Relaxed structures from a DFT study of one added water molecule (whole or as two hydroxyls) in amorphous InGaZnO4 of low density (4.75 g/cm³)

They can include metastable forms and reference structures, such as a clean host or a free molecule. Learned potentials proposed many of the starting structures, and made any amorphous part.

A periodic cell (Ga24H2In24O97Zn24), relaxed in r2SCAN:
171
Lattice="13.7055 0 0 0 13.7055 0 0 0 13.7055" pbc="T T T"
In 6.958 1.523 0.061
Zn 12.05 11.446 0.096
O 2.2 12.688 0.069
O 7.484 8.277 0.174
Zn 1.043 10.923 0.256
O 13.181 1.189 0.372
Ga 7.595 6.455 0.363
Ga 3.1 8.32 0.397
O 4.844 8.017 0.722
O 10.243 11.268 0.73
In 3.962 11.481 0.807
O 8.457 0.393 0.937
O 6.251 5.306 0.919
Ga 10.39 7.474 0.901
O 11.765 6.219 0.964
O 5.868 10.691 1.016
Zn 3.702 2.069 1.051
In 10.237 4.377 1.087
In 0.027 6.891 1.103
O 5.53 2.346 1.248
O 2.467 9.96 1.167
O 9.137 6.128 1.254
O 2.114 7.069 1.281
In 1.012 0.176 1.412
O 13.483 12.062 1.413
Ga 6.39 8.985 1.57
Zn 12.157 1.926 1.746
O 8.619 3.058 1.741
Zn 4.966 6.471 1.931
Zn 6.693 3.77 2.036
O 2.212 1.751 2.123
O 10.572 8.535 2.334
O 13.486 8.621 2.294
Ga 9.083 1.39 2.42
O 11.572 3.606 2.399
In 9.794 10.472 2.51
O 7.814 9.805 2.6
O 3.886 12.361 2.693
O 10.797 0.845 2.762
O 0.497 5.663 2.81
O 3.779 5.345 2.936
Zn 1.579 9.145 2.88
Ga 2.23 6.281 3.036
O 6.013 7.773 3.029
O 13.238 1.852 3.536
Ga 12.076 8.711 3.462
In 13.268 11.821 3.496
O 1.193 13.373 3.525
In 13.146 4.111 3.666
O 11.65 10.536 3.7
O 6.372 4.02 3.868
Ga 2.493 12.06 3.863
O 8.193 1.079 4.008
O 2.485 7.851 3.958
O 1.282 10.714 3.953
In 1.614 1.686 4.121
Zn 5.077 12.868 4.185
Ga 7.546 10.359 4.296
O 9.154 11.376 4.349
Ga 11.817 0.93 4.353
Zn 4.817 4.915 4.492
O 1.199 3.659 4.723
O 5.451 0.98 4.77
Ga 5.846 7.941 4.839
O 6.551 11.835 4.841
O 12.203 12.939 4.878
In 6.99 2.528 5.035
O 11.942 4.899 5.179
O 11.955 8.146 5.15
In 8.164 13.126 5.222
Zn 10.891 11.51 5.447
O 3.406 12.511 5.359
O 7.223 9.058 5.516
O 4.585 9.057 5.619
O 5.637 6.333 5.7
O 11.362 1.828 5.882
O 2.664 1.872 6.01
In 10.484 3.723 6.024
In 12.849 6.604 6.032
In 2.683 8.3 6.023
O 3.711 4.561 6.096
Ga 4.449 1.429 6.211
O 1.172 6.808 6.227
O 8.56 3.014 6.341
Ga 2.12 3.712 6.3
O 9.781 12.855 6.527
Zn 5.922 10.062 6.671
O 5.756 2.619 6.89
H 11.572 9.596 6.88
Ga 3.161 11.648 6.959
Ga 4.558 5.878 7.116
O 2.16 10.056 7.063
O 11.246 10.479 7.11
Zn 10.948 0.552 7.296
O 7.304 13.579 7.307
O 4.921 11.402 7.517
H 8.171 9.784 7.588
O 4.366 0.345 7.683
O 3.369 7.106 7.748
Zn 7.884 1.754 7.825
O 10.639 4.797 7.828
O 1.282 4.142 7.853
O 7.591 10.452 7.981
Zn 8.659 12.238 7.989
O 12.995 6.537 8.121
Ga 5.745 12.919 8.072
O 2.074 12.476 8.221
In 1.428 6.239 8.257
O 9.716 1.53 8.514
Ga 5.397 3.191 8.624
O 5.145 5.024 8.667
In 2.644 0.725 8.815
Zn 9.878 3.404 8.803
O 11.674 13.308 8.874
O 0.71 1.34 9.034
In 1.568 10.513 9.043
Zn 0.182 3.128 9.101
Ga 11.805 5.572 9.081
In 11.336 11.231 9.09
O 3.894 2.451 9.418
O 6.94 2.519 9.435
O 9.357 11.778 9.696
Zn 13.472 13.492 9.716
O 13.423 11.406 9.79
O 3.428 10.581 9.939
O 6.046 12.68 9.877
O 12.529 4.115 9.97
Zn 10.306 0.471 10.131
Zn 7.993 10.373 10.067
O 2.086 6.091 10.225
O 0.74 8.925 10.221
In 4.1 5.726 10.386
O 8.723 8.568 10.434
O 11.184 6.597 10.486
O 11.466 9.652 10.529
O 9.482 3.684 10.588
Zn 4.265 12.137 10.716
O 3.242 0.085 10.797
Ga 8.062 2.643 10.945
O 5.16 7.412 10.876
Ga 10.397 8.221 10.997
O 11.707 1.434 11.135
Ga 13.215 9.981 11.075
O 8.591 0.811 11.155
In 4.283 9.286 11.243
O 6.452 9.83 11.233
Ga 7.071 13.453 11.17
Zn 11.258 3.258 11.294
In 4.319 2.076 11.437
Zn 1.326 7.449 11.42
In 7.117 7.864 11.589
O 4.646 4.159 11.658
O 0.423 13.647 11.662
O 5.841 0.756 12.152
Ga 2.132 0.146 12.278
O 7.524 5.991 12.276
O 2.729 8.449 12.343
O 7.716 12.174 12.34
In 11.871 6.031 12.421
Ga 12.571 0.543 12.457
O 4.431 11.236 12.465
O 7.398 3.115 12.564
O 11.339 12.886 12.632
Zn 6.177 4.629 12.658
O 0.043 6.795 12.702
O 10.566 7.784 12.8
O 13.339 10.367 12.837
Zn 6.394 10.884 12.89
O 2.95 1.675 12.977
O 11.191 4.156 12.964
In 9.405 12.782 13.317

A periodic cell (Ga24H2In24O97Zn24), relaxed in HSE06:
171
Lattice="13.7055 0 0 0 13.7055 0 0 0 13.7055" pbc="T T T"
In 6.921 1.491 0.048
Zn 12.042 11.468 0.108
O 2.201 12.705 0.066
O 7.471 8.264 0.17
Zn 1.037 10.945 0.244
O 13.2 1.191 0.393
Ga 7.602 6.449 0.362
Ga 3.105 8.318 0.391
O 4.839 8.023 0.744
O 10.235 11.278 0.762
In 3.963 11.461 0.806
O 8.445 0.434 0.944
O 6.266 5.303 0.929
Ga 10.4 7.485 0.895
Zn 3.691 2.093 1.04
O 11.777 6.245 0.964
O 5.863 10.682 1.017
In 10.266 4.399 1.096
In 0.04 6.876 1.114
O 2.461 9.961 1.14
O 5.53 2.342 1.239
O 9.155 6.135 1.23
O 2.114 7.089 1.293
In 1.022 0.172 1.415
O 13.487 12.072 1.422
Ga 6.395 8.982 1.573
Zn 12.18 1.942 1.769
O 8.662 3.096 1.774
Zn 4.983 6.473 1.934
Zn 6.721 3.758 2.036
O 2.213 1.744 2.123
O 10.571 8.537 2.333
O 13.48 8.59 2.311
Ga 9.083 1.42 2.431
O 11.624 3.647 2.377
In 9.795 10.46 2.525
O 7.817 9.813 2.6
O 3.875 12.356 2.676
O 10.797 0.887 2.774
O 0.523 5.644 2.798
O 3.786 5.367 2.948
Zn 1.569 9.146 2.874
Ga 2.237 6.294 3.04
O 6.029 7.774 3.035
Ga 12.069 8.706 3.467
In 13.264 11.826 3.493
O 1.191 13.387 3.522
O 13.235 1.87 3.563
In 13.152 4.132 3.684
O 11.661 10.533 3.695
O 6.369 3.984 3.867
O 1.275 10.731 3.927
Ga 2.485 12.072 3.851
O 8.204 1.084 4.021
O 2.464 7.857 3.971
In 1.607 1.7 4.106
Zn 5.075 12.865 4.171
Ga 7.547 10.359 4.295
Ga 11.817 0.942 4.362
O 9.159 11.367 4.351
Zn 4.832 4.906 4.491
O 1.198 3.659 4.724
O 5.471 0.968 4.781
Ga 5.87 7.92 4.845
O 6.568 11.847 4.804
O 12.197 12.944 4.857
In 7 2.524 5.049
O 11.929 8.127 5.146
O 11.951 4.897 5.202
In 8.165 13.121 5.207
O 3.406 12.484 5.347
Zn 10.895 11.515 5.447
O 7.226 9.057 5.507
O 4.592 9.004 5.639
O 5.668 6.314 5.708
O 11.355 1.835 5.888
O 2.681 1.877 5.963
In 10.493 3.726 6.046
In 2.676 8.292 6.028
O 3.717 4.562 6.089
In 12.831 6.618 6.052
Ga 4.453 1.419 6.204
O 1.145 6.836 6.241
O 8.565 3.028 6.343
Ga 2.136 3.704 6.285
O 9.764 12.858 6.521
Zn 5.899 10.015 6.696
O 5.753 2.606 6.893
H 11.572 9.608 6.889
Ga 3.159 11.639 6.951
Ga 4.568 5.871 7.109
O 2.164 10.045 7.069
O 11.263 10.494 7.116
Zn 10.917 0.56 7.306
O 7.297 13.56 7.312
H 8.139 9.735 7.528
O 4.92 11.402 7.5
O 4.351 0.336 7.673
O 3.363 7.085 7.721
Zn 7.882 1.733 7.826
O 1.304 4.134 7.838
O 10.613 4.827 7.828
O 7.574 10.391 7.954
Zn 8.642 12.194 7.968
O 13.002 6.515 8.124
Ga 5.733 12.915 8.071
In 1.435 6.22 8.24
O 2.085 12.458 8.223
O 9.721 1.585 8.508
Ga 5.399 3.188 8.622
O 5.127 5.015 8.667
In 2.651 0.697 8.831
Zn 9.773 3.48 8.804
O 11.644 13.312 8.902
O 0.729 1.326 9.03
In 1.575 10.506 9.043
Zn 0.198 3.12 9.082
Ga 11.805 5.563 9.081
In 11.328 11.234 9.093
O 3.916 2.42 9.422
O 6.958 2.558 9.421
O 9.338 11.697 9.658
Zn 13.459 13.495 9.72
O 13.418 11.403 9.771
O 12.529 4.098 9.939
O 3.426 10.566 9.947
O 6.03 12.684 9.876
Zn 7.997 10.29 10.017
Zn 10.317 0.557 10.131
O 2.103 6.099 10.2
O 0.748 8.948 10.241
In 4.106 5.73 10.385
O 8.725 8.503 10.429
O 11.211 6.591 10.495
O 11.467 9.645 10.517
O 9.466 3.681 10.611
Zn 4.255 12.129 10.731
O 3.223 0.073 10.806
O 5.171 7.414 10.843
Ga 8.047 2.64 10.954
Ga 10.408 8.209 10.989
O 8.568 0.813 11.114
Ga 13.208 9.996 11.068
O 11.701 1.463 11.177
In 4.298 9.279 11.232
O 6.469 9.809 11.24
Ga 7.064 13.447 11.164
Zn 11.262 3.294 11.295
In 4.306 2.087 11.435
Zn 1.337 7.445 11.416
In 7.113 7.841 11.583
O 4.638 4.165 11.654
O 0.403 13.664 11.672
O 5.827 0.766 12.127
Ga 2.114 0.162 12.278
O 7.504 5.983 12.281
O 2.774 8.411 12.331
In 11.889 6.057 12.435
O 7.698 12.225 12.392
Ga 12.563 0.562 12.484
O 4.436 11.215 12.471
O 7.375 3.087 12.573
Zn 6.17 4.613 12.677
O 0.064 6.783 12.718
O 11.311 12.934 12.697
O 10.586 7.799 12.797
O 13.328 10.403 12.822
Zn 6.404 10.879 12.889
O 2.942 1.692 12.96
O 11.194 4.198 12.966
In 9.389 12.786 13.371

A periodic cell (Ga24H2In24O97Zn24), relaxed in r2SCAN:
171
Lattice="13.7055 0 0 0 13.7055 0 0 0 13.7055" pbc="T T T"
Zn 12.082 11.418 0
In 6.954 1.482 0.055
O 7.51 8.227 0.141
Zn 1.073 10.883 0.219
O 13.088 1.008 0.34
Ga 7.609 6.395 0.335
Ga 3.129 8.295 0.361
O 4.866 7.963 0.696
O 10.312 11.537 0.663
Ga 10.344 7.475 0.804
In 3.963 11.48 0.781
O 8.558 0.49 0.92
O 6.28 5.247 0.934
O 11.773 6.275 0.911
Zn 3.724 2.042 1.009
O 5.847 10.645 1.001
In 10.317 4.394 1.057
In 0.058 6.85 1.068
O 2.495 9.939 1.137
O 9.15 6.112 1.239
O 2.144 7.039 1.24
O 5.552 2.314 1.267
In 1.013 0.135 1.369
O 13.498 12.009 1.359
Ga 6.409 8.945 1.524
Zn 12.196 1.871 1.742
O 8.728 3.128 1.857
Zn 5.013 6.437 1.925
O 2.231 1.694 2.091
Zn 6.773 3.723 2.065
O 10.557 8.657 2.126
O 11.798 3.642 2.227
O 13.509 8.611 2.217
In 9.752 10.589 2.342
Ga 9.137 1.43 2.474
O 7.837 9.796 2.519
O 3.875 12.358 2.665
O 10.849 0.868 2.793
O 0.56 5.673 2.812
Zn 1.587 9.131 2.836
O 3.821 5.337 2.947
Ga 2.289 6.301 3.012
O 6.093 7.73 2.99
Ga 12.032 8.735 3.274
In 13.252 11.799 3.442
O 1.18 13.335 3.482
O 13.289 1.821 3.576
In 13.302 4.048 3.625
O 11.605 10.546 3.566
Ga 2.477 12.025 3.823
O 6.384 3.905 3.894
O 2.552 7.884 3.903
O 1.261 10.687 3.918
O 8.363 1.173 4.145
In 1.707 1.6 4.121
O 9.064 11.553 4.135
Ga 7.556 10.379 4.207
Zn 5.064 12.818 4.17
Ga 11.854 0.903 4.388
Zn 4.871 4.876 4.481
O 1.363 3.575 4.701
Ga 5.984 7.901 4.807
O 5.705 0.83 4.872
O 11.874 8.051 4.937
O 6.492 11.743 4.854
O 12.195 12.88 4.861
O 12.118 4.885 5.115
In 7.169 2.611 5.188
Zn 10.753 11.536 5.25
O 3.361 12.528 5.321
In 8.012 13.159 5.258
O 7.369 9.049 5.439
O 4.705 8.985 5.587
O 5.751 6.293 5.672
H 11.063 9.029 5.764
O 11.364 1.783 5.916
In 12.919 6.649 5.937
O 2.86 1.782 6.008
In 10.671 3.758 5.998
In 2.765 8.332 5.978
O 3.857 4.494 6.131
O 1.224 6.87 6.151
H 9.599 9.436 6.245
Ga 4.637 1.209 6.291
Ga 2.28 3.61 6.293
O 10.516 9.755 6.255
O 8.678 3.393 6.424
O 9.767 12.75 6.494
Zn 6.02 9.996 6.675
Ga 3.073 11.656 6.918
O 5.918 2.472 7.005
O 2.069 10.047 6.995
Ga 4.646 5.895 7.085
Zn 10.796 0.515 7.31
O 7.257 13.45 7.296
O 4.726 11.171 7.493
O 4.477 0.106 7.731
O 3.42 7.095 7.684
O 1.368 4.127 7.78
O 10.668 4.79 7.805
O 13.043 6.491 8.018
Zn 8.745 12.061 7.957
Zn 7.567 1.433 8.12
O 7.224 10.832 8.069
Ga 5.873 12.437 8.108
In 1.474 6.224 8.164
O 1.935 12.48 8.164
O 9.488 1.53 8.398
Zn 9.29 3.562 8.401
Ga 5.378 3.22 8.632
In 2.713 0.698 8.708
O 5.221 5.049 8.654
O 0.768 1.357 8.888
Zn 0.243 3.148 9.035
Ga 11.828 5.56 9.003
In 1.508 10.503 8.99
O 11.631 13.493 9.024
O 3.854 2.466 9.334
Zn 13.604 13.466 9.525
O 6.805 2.486 9.609
O 9.172 11.775 9.807
O 12.615 4.152 9.938
Zn 7.798 10.277 9.87
O 13.388 11.438 9.883
O 5.956 12.684 9.947
O 3.304 10.629 9.996
Zn 10.259 0.917 10.067
O 2.114 6.084 10.149
O 0.72 8.87 10.133
In 11.195 11.731 10.119
O 9.402 3.636 10.296
In 4.125 5.736 10.356
O 11.231 6.66 10.381
O 8.652 8.54 10.352
O 11.422 9.708 10.69
Zn 4.196 12.176 10.74
O 3.197 0.132 10.752
O 5.145 7.437 10.831
Ga 10.334 8.226 10.907
Ga 8.05 2.695 11.014
Ga 13.24 9.891 11.049
Zn 11.18 3.458 11.119
O 8.56 0.832 11.228
In 4.266 9.314 11.207
Ga 7.03 13.451 11.176
O 6.413 9.815 11.257
O 11.414 1.6 11.44
In 4.298 2.07 11.364
Zn 1.364 7.416 11.362
O 0.4 0.088 11.532
O 4.655 4.144 11.611
In 7.095 7.852 11.591
O 5.815 0.808 12.143
Ga 2.091 0.2 12.231
O 7.468 5.956 12.246
O 11.36 12.703 12.195
Ga 12.538 0.54 12.344
In 11.882 6.112 12.346
O 2.729 8.445 12.312
O 4.427 11.256 12.461
O 7.641 12.294 12.476
O 7.481 3.146 12.666
Zn 6.146 4.577 12.689
O 0.068 6.814 12.658
O 10.485 7.76 12.707
O 11.03 4.31 12.82
O 13.375 10.323 12.805
O 2.937 1.707 12.942
Zn 6.395 10.899 12.882
In 9.446 12.963 13.149
O 2.175 12.692 13.693

A periodic cell (Ga24H2In24O97Zn24), relaxed in HSE06:
171
Lattice="13.7055 0 0 0 13.7055 0 0 0 13.7055" pbc="T T T"
In 6.954 1.492 0.036
Zn 12.078 11.417 0.014
O 7.498 8.227 0.139
Zn 1.075 10.916 0.21
Ga 7.617 6.403 0.329
O 13.082 1.007 0.356
Ga 3.132 8.3 0.356
O 4.862 7.98 0.712
O 10.304 11.509 0.693
Ga 10.363 7.475 0.812
In 3.969 11.465 0.785
O 8.547 0.498 0.905
O 6.292 5.258 0.933
O 11.787 6.283 0.913
Zn 3.714 2.061 1.001
O 5.851 10.648 1.003
In 10.323 4.4 1.058
In 0.069 6.834 1.071
O 2.492 9.945 1.116
O 5.555 2.316 1.242
O 9.164 6.113 1.216
O 2.143 7.064 1.25
In 1.009 0.141 1.371
O 13.494 12.02 1.367
Ga 6.413 8.951 1.528
Zn 12.196 1.886 1.758
O 8.738 3.125 1.841
Zn 5.027 6.449 1.924
O 2.224 1.694 2.084
Zn 6.774 3.723 2.059
O 11.796 3.662 2.228
O 10.561 8.638 2.151
O 13.506 8.571 2.239
In 9.764 10.56 2.371
Ga 9.126 1.432 2.469
O 7.841 9.805 2.524
O 3.867 12.361 2.647
O 10.837 0.89 2.802
O 0.586 5.634 2.775
Zn 1.583 9.129 2.833
O 3.83 5.358 2.95
Ga 2.292 6.303 3.008
O 6.092 7.748 3
Ga 12.037 8.719 3.295
In 13.255 11.802 3.439
O 1.176 13.353 3.475
O 13.277 1.838 3.581
In 13.284 4.069 3.631
O 11.628 10.533 3.572
Ga 2.473 12.045 3.809
O 6.395 3.896 3.891
O 2.52 7.875 3.923
O 1.263 10.706 3.886
O 8.338 1.152 4.131
In 1.69 1.623 4.1
Ga 7.554 10.377 4.211
O 9.088 11.517 4.157
Zn 5.065 12.836 4.155
Ga 11.852 0.912 4.389
Zn 4.885 4.871 4.476
O 1.332 3.58 4.7
Ga 5.98 7.895 4.817
O 6.519 11.778 4.801
O 12.197 12.885 4.84
O 5.672 0.859 4.853
O 11.87 8.042 4.957
O 12.104 4.89 5.126
In 7.156 2.595 5.178
In 8.044 13.143 5.249
Zn 10.777 11.527 5.266
O 3.361 12.511 5.308
O 7.35 9.056 5.443
O 4.694 8.948 5.618
O 5.761 6.285 5.678
H 11.095 9.022 5.785
O 11.36 1.792 5.913
O 2.85 1.795 5.96
In 10.66 3.759 6.003
In 12.89 6.648 5.975
In 2.747 8.323 5.987
O 3.841 4.502 6.109
O 1.184 6.898 6.178
Ga 4.615 1.22 6.275
Ga 2.272 3.612 6.272
H 9.649 9.436 6.292
O 10.564 9.747 6.288
O 8.674 3.376 6.4
O 9.771 12.746 6.498
Zn 6.007 9.957 6.711
Ga 3.074 11.649 6.906
O 5.9 2.473 6.989
O 2.074 10.042 7.003
Ga 4.639 5.886 7.073
Zn 10.792 0.522 7.315
O 7.258 13.445 7.279
O 4.733 11.188 7.471
O 4.464 0.116 7.713
O 3.404 7.075 7.662
O 1.377 4.125 7.768
O 10.655 4.802 7.798
O 13.038 6.469 8.038
Zn 8.736 12.049 7.956
Zn 7.578 1.434 8.096
O 7.215 10.824 8.078
Ga 5.87 12.447 8.099
In 1.472 6.211 8.158
O 1.955 12.464 8.168
O 9.495 1.546 8.393
Zn 9.287 3.576 8.409
Ga 5.377 3.212 8.622
O 5.191 5.037 8.645
In 2.726 0.671 8.734
O 0.795 1.347 8.897
Zn 0.261 3.143 9.026
Ga 11.818 5.545 9.016
In 1.523 10.501 8.994
O 11.622 13.488 9.043
O 3.877 2.436 9.349
Zn 13.59 13.48 9.539
O 6.834 2.525 9.564
O 9.196 11.745 9.793
O 12.606 4.127 9.921
Zn 7.811 10.259 9.868
O 13.388 11.441 9.881
O 5.949 12.699 9.938
O 3.318 10.61 9.995
Zn 10.249 0.922 10.073
O 2.127 6.088 10.132
O 0.732 8.891 10.148
In 11.2 11.728 10.127
O 9.412 3.636 10.306
In 4.129 5.739 10.35
O 11.238 6.651 10.398
O 8.662 8.523 10.365
O 11.43 9.708 10.688
O 3.188 0.118 10.768
O 5.157 7.435 10.801
Zn 4.196 12.165 10.75
Ga 10.347 8.222 10.914
Ga 8.046 2.7 10.994
Ga 13.244 9.905 11.048
Zn 11.186 3.455 11.142
O 8.532 0.844 11.188
In 4.277 9.302 11.197
Ga 7.018 13.463 11.171
O 6.415 9.8 11.262
In 4.287 2.084 11.374
Zn 1.369 7.41 11.361
O 0.381 0.102 11.549
O 11.404 1.595 11.455
O 4.647 4.156 11.609
In 7.094 7.844 11.579
O 5.81 0.826 12.133
Ga 2.076 0.215 12.233
O 7.462 5.967 12.246
O 11.331 12.707 12.224
O 2.767 8.411 12.302
Ga 12.519 0.543 12.365
In 11.891 6.123 12.36
O 4.423 11.243 12.471
O 7.638 12.306 12.467
O 7.465 3.141 12.641
Zn 6.145 4.584 12.689
O 0.08 6.791 12.668
O 10.51 7.774 12.718
O 11.049 4.327 12.835
O 13.376 10.339 12.801
O 2.925 1.725 12.929
Zn 6.395 10.899 12.879
In 9.429 12.918 13.193
O 2.169 12.715 13.695
